Relaxed structures from a DFT study of the gas-phase silylation Zn(C2H5)2 + SiHCl3 → Zn(SiCl3)(C2H5) + C2H6

They can include metastable forms and fragments. Learned potentials proposed many of the starting structures.

A free molecule (2 C, 3 Cl, 5 H, 1 Si and 1 Zn atoms, singlet), relaxed in ωB97X-D3(BJ):
12
pbc="F F F"
Zn -0.642 -0.064 0.163
C 0.721 1.315 0.397
H 0.342 2.247 -0.058
H 0.806 1.528 1.478
C 2.101 0.966 -0.183
H 2.525 0.058 0.279
H 2.057 0.784 -1.27
H 2.83 1.778 -0.022
Cl -1.528 -3.415 -1.044
Si -2.277 -1.735 -0.124
Cl -3.079 -2.364 1.662
Cl -3.855 -1.098 -1.277
